Relaxed structures: I41/amd TiO2(112) on P-4m2 AlInP2(100) [zincblende (110)]

3 cells of TiO2(112) on 4 of AlInP2(100), with [11-1] along [001]; the film is strained by +4.2% and −0.4% in the plane and −2.0% along its normal. The learned potential PET-MAD placed the film on the substrate, for up to three pairs of terminations. DFT then relaxed up to 6 Å on each side of the interface, with the rest of the substrate held and the rest of the film rigid, and the same atoms of each slab alone.

The interface (20 Al, 20 In, 96 O, 40 P and 48 Ti atoms), relaxed in r2SCAN+rVV10:
224
Lattice="0 5.688 0 -15.9985 0 0 0 0 50.4" pbc="T T F"
P -14.004 3.938 6.54
P -10.004 3.938 6.54
P -6.004 3.938 6.54
P -2.005 3.938 6.54
In -12.005 5.266 7.122
In -8.005 5.266 7.122
In -4.005 5.266 7.122
In -0.006 5.266 7.122
Al -13.998 2.82 8.628
Al -9.998 2.82 8.628
Al -5.999 2.82 8.628
Al -1.999 2.82 8.628
P -11.999 1.528 8.677
P -8 1.528 8.677
P -4 1.528 8.677
P 0 1.528 8.677
P -13.997 4.105 10.671
P -9.998 4.105 10.671
P -5.998 4.105 10.671
P -1.998 4.105 10.671
In -15.996 5.67 10.718
In -11.996 5.67 10.718
In -7.997 5.67 10.718
In -3.997 5.67 10.718
P -11.999 1.55 12.686
P -7.999 1.55 12.686
P -4 1.55 12.686
P 0 1.55 12.686
Al -13.999 2.844 12.686
Al -9.999 2.844 12.686
Al -5.999 2.844 12.686
Al -2 2.844 12.686
In -11.999 0 14.686
In -7.999 0 14.686
In -4 0 14.686
In 0 0 14.686
P -13.999 4.138 14.686
P -9.999 4.138 14.686
P -5.999 4.138 14.686
P -2 4.138 14.686
P -11.999 1.55 16.685
P -7.999 1.55 16.685
P -4 1.55 16.685
P 0 1.55 16.685
Al -13.999 2.844 16.685
Al -9.999 2.844 16.685
Al -5.999 2.844 16.685
Al -2 2.844 16.685
In -11.999 0 18.685
In -7.999 0 18.685
In -4 0 18.685
In 0 0 18.685
P -13.999 4.138 18.685
P -9.999 4.138 18.685
P -5.999 4.138 18.685
P -2 4.138 18.685
Al -9.992 2.841 20.636
Al -1.997 2.768 20.632
P -15.986 1.469 20.746
P -4.037 1.539 20.706
P -12.015 1.579 20.668
P -7.98 1.583 20.692
Al -14.017 2.849 20.708
Al -6.008 2.885 20.693
P -9.943 4.363 22.431
P -2.107 4.058 22.583
In -12.003 0.063 22.685
P -6.084 4.194 22.714
In -0.031 5.464 22.725
In -4.036 5.685 22.719
In -7.969 0.222 22.817
P -13.92 4.037 22.796
Al -10.153 3.237 24.401
Al -13.922 2.316 24.544
Al -2.049 2.695 24.498
P -0.136 1.382 24.604
P -4.123 1.428 24.833
P -11.638 1.451 24.771
P -8.046 2.047 24.779
Al -5.791 3.114 24.795
O -10.074 4.325 25.847
O -2.315 3.681 25.905
O -5.235 4.278 26.047
O -15.351 4.611 26.093
O -8.612 1.423 26.224
O -14.039 2.079 26.3
Ti -10.245 0.339 26.929
Ti -4.971 0.269 26.988
Ti -15.481 0.552 26.989
Ti -3.603 3.405 27.066
Ti -9.011 3.264 27.168
Ti -14.543 3.509 27.329
O -4.87 2.066 27.724
O -10.292 2.232 27.871
O -15.839 2.427 27.944
O -3.633 5.156 27.898
O -9.016 5.015 27.993
O -6.403 0.212 28.144
O -14.216 5.375 28.09
O -11.595 0.239 28.184
O -0.955 0.264 28.201
O -7.468 3.086 28.202
O -12.948 3.197 28.409
O -2.453 3.045 28.529
Ti -6.221 1.958 29.222
Ti -1.022 1.994 29.349
Ti -11.637 2.055 29.303
Ti -7.545 4.81 29.311
Ti -2.165 4.826 29.313
Ti -12.821 4.902 29.33
O -6.159 3.761 30.123
O -7.561 0.926 30.158
O -2.25 0.884 30.226
O -12.88 0.999 30.226
O -11.437 3.824 30.166
O -0.835 3.83 30.183
O -15.615 1.715 30.618
O -10.246 1.714 30.592
O -4.897 1.704 30.561
O -3.54 4.561 30.634
O -8.813 4.538 30.668
O -14.148 4.564 30.676
Ti -14.272 0.646 31.572
Ti -8.939 0.646 31.572
Ti -3.606 0.646 31.572
Ti -15.52 3.489 31.575
Ti -10.188 3.489 31.575
Ti -4.855 3.489 31.575
O -14.18 2.426 32.497
O -8.848 2.426 32.497
O -3.515 2.426 32.497
O -15.611 5.271 32.495
O -10.278 5.271 32.495
O -4.946 5.271 32.495
O -12.944 0.341 32.937
O -7.611 0.341 32.937
O -2.278 0.341 32.937
O -11.517 3.187 32.935
O -6.184 3.187 32.935
O -0.851 3.187 32.935
Ti -12.854 2.122 33.861
Ti -7.521 2.122 33.861
Ti -2.188 2.122 33.861
Ti -11.605 4.967 33.858
Ti -6.272 4.967 33.858
Ti -0.94 4.967 33.858
O -11.514 1.059 34.784
O -6.181 1.059 34.784
O -0.848 1.059 34.784
O -12.945 3.904 34.782
O -7.612 3.904 34.782
O -2.279 3.904 34.782
O -14.183 1.82 35.221
O -8.851 1.82 35.221
O -3.518 1.82 35.221
O -15.61 4.662 35.223
O -10.277 4.662 35.223
O -4.944 4.662 35.223
Ti -15.52 0.754 36.147
Ti -10.188 0.754 36.147
Ti -4.855 0.754 36.147
Ti -14.272 3.6 36.144
Ti -8.939 3.6 36.144
Ti -3.606 3.6 36.144
O -15.611 2.536 37.068
O -10.278 2.536 37.068
O -4.946 2.536 37.068
O -14.18 5.38 37.07
O -8.848 5.38 37.07
O -3.515 5.38 37.07
O -11.517 0.452 37.508
O -6.184 0.452 37.508
O -0.851 0.452 37.508
O -12.944 3.295 37.509
O -7.611 3.295 37.509
O -2.278 3.295 37.509
Ti -11.605 2.233 38.431
Ti -6.272 2.233 38.431
Ti -0.94 2.233 38.431
Ti -12.854 5.075 38.434
Ti -7.521 5.075 38.434
Ti -2.188 5.075 38.434
O -12.965 1.154 39.342
O -7.632 1.154 39.342
O -2.3 1.154 39.342
O -11.493 3.998 39.343
O -6.16 3.998 39.343
O -0.827 3.998 39.343
O -15.621 1.902 39.781
O -10.288 1.902 39.781
O -4.955 1.902 39.781
O -14.171 4.745 39.781
O -8.838 4.745 39.781
O -3.505 4.745 39.781
Ti -14.358 0.848 40.694
Ti -9.025 0.848 40.694
Ti -3.692 0.848 40.694
Ti -15.435 3.692 40.696
Ti -10.102 3.692 40.696
Ti -4.769 3.692 40.696
O -14.151 2.573 41.658
O -8.818 2.573 41.658
O -3.485 2.573 41.658
O -15.64 5.418 41.656
O -10.308 5.418 41.656
O -4.975 5.418 41.656
O -13.043 0.412 42.005
O -7.71 0.412 42.005
O -2.377 0.412 42.005
O -11.415 3.256 42.008
O -6.082 3.256 42.008
O -0.749 3.256 42.008
Ti -12.629 2.363 42.943
Ti -7.296 2.363 42.943
Ti -1.963 2.363 42.943
Ti -11.833 5.208 42.943
Ti -6.5 5.208 42.943
Ti -1.167 5.208 42.943
O -11.63 1.054 43.901
O -6.297 1.054 43.901
O -0.964 1.054 43.901
O -12.832 3.898 43.899
O -7.5 3.898 43.899
O -2.167 3.898 43.899

The strained slab of I41/amd TiO2(112) alone (96 O and 48 Ti atoms), relaxed in r2SCAN+rVV10:
144
Lattice="0 5.688 0 -15.9985 0 0 0 0 32" pbc="T T F"
O -14.322 1.784 7.095
O -8.988 1.784 7.095
O -3.655 1.784 7.095
O -15.49 4.628 7.095
O -10.158 4.628 7.095
O -4.823 4.628 7.095
Ti -15.324 0.482 8.041
Ti -9.991 0.482 8.041
Ti -4.658 0.482 8.041
Ti -14.488 3.326 8.041
Ti -9.155 3.326 8.041
Ti -3.822 3.325 8.041
O -15.682 2.461 9.018
O -10.35 2.461 9.017
O -5.017 2.461 9.017
O -14.129 5.305 9.018
O -8.796 5.305 9.018
O -3.464 5.306 9.019
O -11.523 0.304 9.312
O -6.19 0.304 9.312
O -0.857 0.305 9.312
O -12.956 3.148 9.312
O -7.624 3.148 9.312
O -2.291 3.148 9.312
Ti -11.683 2.014 10.298
Ti -6.35 2.012 10.298
Ti -1.018 2.014 10.298
Ti -12.796 4.857 10.3
Ti -7.463 4.856 10.3
Ti -2.13 4.857 10.3
O -12.954 0.968 11.22
O -7.622 0.968 11.22
O -2.289 0.968 11.22
O -11.524 3.811 11.22
O -6.191 3.811 11.22
O -0.858 3.811 11.22
O -15.638 1.714 11.654
O -10.305 1.714 11.654
O -4.972 1.713 11.654
O -14.173 4.558 11.655
O -8.84 4.557 11.655
O -3.507 4.558 11.655
Ti -14.282 0.643 12.569
Ti -8.949 0.643 12.569
Ti -3.616 0.643 12.569
Ti -15.531 3.485 12.572
Ti -10.198 3.485 12.572
Ti -4.865 3.485 12.572
O -14.191 2.423 13.495
O -8.858 2.423 13.495
O -3.525 2.423 13.495
O -15.622 5.267 13.493
O -10.289 5.267 13.493
O -4.956 5.267 13.493
O -12.954 0.338 13.934
O -7.621 0.338 13.934
O -2.288 0.338 13.934
O -11.527 3.183 13.932
O -6.194 3.183 13.932
O -0.862 3.183 13.932
Ti -12.864 2.118 14.859
Ti -7.532 2.118 14.859
Ti -2.199 2.118 14.859
Ti -11.616 4.964 14.856
Ti -6.283 4.964 14.856
Ti -0.95 4.964 14.856
O -11.524 1.056 15.782
O -6.191 1.056 15.782
O -0.859 1.056 15.782
O -12.955 3.9 15.779
O -7.622 3.9 15.779
O -2.289 3.9 15.779
O -14.194 1.816 16.219
O -8.861 1.816 16.219
O -3.528 1.816 16.219
O -15.62 4.658 16.221
O -10.287 4.658 16.221
O -4.955 4.658 16.221
Ti -15.531 0.751 17.145
Ti -10.198 0.751 17.145
Ti -4.865 0.751 17.145
Ti -14.282 3.596 17.142
Ti -8.949 3.596 17.142
Ti -3.616 3.596 17.142
O -15.622 2.533 18.066
O -10.289 2.533 18.066
O -4.956 2.533 18.066
O -14.191 5.376 18.068
O -8.858 5.376 18.068
O -3.525 5.376 18.068
O -11.527 0.449 18.505
O -6.194 0.449 18.505
O -0.862 0.449 18.505
O -12.954 3.291 18.507
O -7.621 3.291 18.507
O -2.288 3.291 18.507
Ti -11.616 2.229 19.428
Ti -6.283 2.229 19.428
Ti -0.95 2.229 19.428
Ti -12.864 5.072 19.432
Ti -7.532 5.072 19.432
Ti -2.199 5.072 19.432
O -12.976 1.151 20.34
O -7.643 1.151 20.34
O -2.31 1.151 20.34
O -11.503 3.995 20.341
O -6.17 3.995 20.341
O -0.837 3.995 20.341
O -15.631 1.898 20.779
O -10.299 1.898 20.779
O -4.966 1.898 20.779
O -14.181 4.741 20.779
O -8.848 4.741 20.779
O -3.515 4.741 20.779
Ti -14.368 0.845 21.692
Ti -9.035 0.845 21.692
Ti -3.703 0.845 21.692
Ti -15.445 3.688 21.694
Ti -10.113 3.688 21.694
Ti -4.78 3.688 21.694
O -14.161 2.57 22.655
O -8.828 2.57 22.655
O -3.495 2.57 22.655
O -15.651 5.414 22.654
O -10.318 5.414 22.654
O -4.985 5.414 22.654
O -13.053 0.408 23.003
O -7.72 0.408 23.003
O -2.388 0.408 23.003
O -11.425 3.252 23.005
O -6.093 3.252 23.005
O -0.76 3.252 23.005
Ti -12.639 2.36 23.941
Ti -7.306 2.36 23.941
Ti -1.973 2.36 23.941
Ti -11.843 5.205 23.941
Ti -6.51 5.205 23.941
Ti -1.177 5.205 23.941
O -11.64 1.051 24.899
O -6.307 1.051 24.899
O -0.975 1.051 24.899
O -12.843 3.895 24.897
O -7.51 3.895 24.897
O -2.177 3.895 24.897

The interface (20 Al, 20 In, 96 O, 40 P and 48 Ti atoms), relaxed in r2SCAN+rVV10:
224
Lattice="0 5.688 0 -15.9985 0 0 0 0 51.2" pbc="T T F"
P -12.002 1.447 6.776
P -8.002 1.447 6.776
P -4.002 1.447 6.776
P -0.003 1.447 6.776
Al -14.001 2.474 7.45
Al -10.001 2.474 7.45
Al -6.002 2.474 7.45
Al -2.002 2.474 7.45
In -15.997 0.021 8.9
In -11.997 0.021 8.9
In -7.998 0.021 8.9
In -3.998 0.021 8.9
P -13.998 4.163 9.068
P -9.999 4.163 9.068
P -5.999 4.163 9.068
P -1.999 4.163 9.068
P -11.998 1.526 10.988
P -7.998 1.526 10.988
P -3.999 1.526 10.988
P 0.001 1.526 10.988
Al -13.997 2.829 11.045
Al -9.998 2.829 11.045
Al -5.998 2.829 11.045
Al -1.998 2.829 11.045
In -11.999 0 13.017
In -7.999 0 13.017
In -4 0 13.017
In 0 0 13.017
P -13.999 4.138 13.017
P -9.999 4.138 13.017
P -5.999 4.138 13.017
P -2 4.138 13.017
P -11.999 1.55 15.016
P -7.999 1.55 15.016
P -4 1.55 15.016
P 0 1.55 15.016
Al -13.999 2.844 15.016
Al -9.999 2.844 15.016
Al -5.999 2.844 15.016
Al -2 2.844 15.016
In -11.999 0 17.016
In -7.999 0 17.016
In -4 0 17.016
In 0 0 17.016
P -13.999 4.138 17.016
P -9.999 4.138 17.016
P -5.999 4.138 17.016
P -2 4.138 17.016
P -11.999 1.55 19.016
P -7.999 1.55 19.016
P -4 1.55 19.016
P 0 1.55 19.016
Al -13.999 2.844 19.016
Al -9.999 2.844 19.016
Al -5.999 2.844 19.016
Al -2 2.844 19.016
In -7.992 0.015 21.002
In -3.99 0.004 21.028
P -14.009 4.102 21.022
P -10.009 4.178 20.981
In -0.019 5.643 20.983
In -12.019 5.68 20.985
P -2.019 4.093 21.052
P -5.985 4.154 21.054
P -8.009 1.769 22.862
P -0.042 1.435 23.023
P -11.952 1.534 22.977
Al -14.015 2.712 22.983
Al -10.025 2.984 23.035
P -4.049 1.525 23.078
Al -2.035 2.766 23.061
Al -5.971 2.927 23.115
In -8.262 0.132 24.649
In -12.085 5.424 24.734
In -15.943 5.277 24.758
P -13.984 3.798 25.024
P -6.075 4.532 25.023
In -3.752 0.03 25.092
P -2.053 3.885 25.136
P -9.926 4.075 25.131
O -12.624 1.082 26.436
O -7.877 1.239 26.504
O -6.59 4.053 26.536
O -0.149 0.53 26.576
O -2.973 1.251 26.688
O -11.97 3.933 27.227
Ti -13.176 2.668 27.473
Ti -2.722 2.881 27.544
Ti -7.973 2.824 27.556
Ti -6.809 0.114 27.718
Ti -1.406 0.382 27.731
Ti -12.202 5.678 27.894
O -2.677 4.688 28.218
O -1.359 2.155 28.493
O -8.003 4.689 28.463
O -13.8 5.262 28.462
O -6.757 1.913 28.568
O -9.412 2.704 28.74
O -4.141 2.78 28.724
O -5.261 5.627 28.738
O -12.158 1.803 28.763
O -14.652 2.833 28.752
O -10.595 5.592 28.902
O -0.294 5.633 29.203
Ti -3.986 4.5 29.773
Ti -10.612 1.634 29.892
Ti -15.884 1.72 29.91
Ti -5.278 1.667 29.892
Ti -9.367 4.469 29.874
Ti -14.772 4.571 29.87
O -9.218 0.594 30.728
O -3.912 0.62 30.674
O -10.671 3.448 30.749
O -5.333 3.467 30.72
O -14.588 0.714 30.788
O -15.989 3.444 30.799
O -2.66 4.237 31.107
O -13.343 4.264 31.128
O -6.58 1.368 31.219
O -1.297 1.425 31.214
O -8.015 4.199 31.178
O -11.858 1.356 31.305
Ti -13.277 0.32 32.139
Ti -7.944 0.32 32.139
Ti -2.611 0.32 32.139
Ti -12.028 3.165 32.136
Ti -6.695 3.165 32.136
Ti -1.362 3.165 32.136
O -13.368 2.102 33.059
O -8.035 2.102 33.059
O -2.702 2.102 33.059
O -11.937 4.945 33.062
O -6.604 4.945 33.062
O -1.271 4.945 33.062
O -14.606 0.018 33.499
O -9.273 0.018 33.499
O -3.941 0.018 33.499
O -10.7 2.86 33.501
O -5.367 2.86 33.501
O -0.034 2.86 33.501
Ti -14.694 1.798 34.422
Ti -9.362 1.798 34.422
Ti -4.029 1.798 34.422
Ti -15.943 4.64 34.425
Ti -10.611 4.64 34.425
Ti -5.278 4.64 34.425
O -10.701 0.734 35.346
O -5.369 0.734 35.346
O -0.036 0.734 35.346
O -14.603 3.578 35.348
O -9.27 3.578 35.348
O -3.938 3.578 35.348
O -13.366 1.493 35.787
O -8.034 1.493 35.787
O -2.701 1.493 35.787
O -11.94 4.338 35.785
O -6.607 4.338 35.785
O -1.274 4.338 35.785
Ti -12.028 0.431 36.708
Ti -6.695 0.431 36.708
Ti -1.362 0.431 36.708
Ti -13.277 3.273 36.711
Ti -7.944 3.273 36.711
Ti -2.611 3.273 36.711
O -11.937 2.21 37.634
O -6.604 2.21 37.634
O -1.271 2.21 37.634
O -13.368 5.055 37.632
O -8.035 5.055 37.632
O -2.702 5.055 37.632
O -10.7 0.125 38.073
O -5.367 0.125 38.073
O -0.034 0.125 38.073
O -14.606 2.971 38.072
O -9.273 2.971 38.072
O -3.941 2.971 38.072
Ti -15.943 1.906 38.998
Ti -10.611 1.906 38.998
Ti -5.278 1.906 38.998
Ti -14.694 4.751 38.995
Ti -9.362 4.751 38.995
Ti -4.029 4.751 38.995
O -14.582 0.829 39.907
O -9.249 0.829 39.907
O -3.916 0.829 39.907
O -10.722 3.673 39.906
O -5.389 3.673 39.906
O -0.056 3.673 39.906
O -11.927 1.575 40.345
O -6.594 1.575 40.345
O -1.262 1.575 40.345
O -13.377 4.42 40.345
O -8.045 4.42 40.345
O -2.712 4.42 40.345
Ti -13.191 0.522 41.26
Ti -7.859 0.522 41.26
Ti -2.526 0.522 41.26
Ti -12.114 3.367 41.258
Ti -6.782 3.367 41.258
Ti -1.449 3.367 41.258
O -13.397 2.249 42.22
O -8.064 2.249 42.22
O -2.731 2.249 42.22
O -11.907 5.092 42.222
O -6.574 5.092 42.222
O -1.242 5.092 42.222
O -14.504 0.086 42.571
O -9.171 0.086 42.571
O -3.839 0.086 42.571
O -10.799 2.931 42.569
O -5.467 2.931 42.569
O -0.134 2.931 42.569
Ti -14.922 2.039 43.507
Ti -9.589 2.039 43.507
Ti -4.256 2.039 43.507
Ti -15.718 4.882 43.507
Ti -10.385 4.882 43.507
Ti -5.052 4.882 43.507
O -15.922 0.729 44.463
O -10.589 0.729 44.463
O -5.256 0.729 44.463
O -14.719 3.573 44.465
O -9.386 3.573 44.465
O -4.054 3.573 44.465
